Relaxed crystal structures

Ni2AsTe2 (P63/mmc), relaxed in r2SCAN+rVV10:
{"group": "P6_3/mmc", "cell": {"a": 3.729, "c": 16.527}, "sites": [["Ni", "4e", 0, 0, 0.1754], ["As", "2c", "1/3", "2/3", 0.25], ["Te", "4f", "1/3", "2/3", 0.5965]]}

Ni2AsTe2 (P63/mmc), relaxed in rev-vdW-DF2:
{"group": "P6_3/mmc", "cell": {"a": 3.783, "c": 15.73}, "sites": [["Ni", "4e", 0, 0, 0.1716], ["As", "2c", "1/3", "2/3", 0.25], ["Te", "4f", "1/3", "2/3", 0.5891]]}

NaPr3Te4 (Pm-3m), relaxed in r2SCAN+rVV10:
{"group": "Pm-3m", "cell": {"a": 6.379}, "sites": [["Na", "1a", 0, 0, 0], ["Pr", "3c", 0, 0.5, 0.5], ["Te", "1b", 0.5, 0.5, 0.5], ["Te", "3d", 0.5, 0, 0]]}
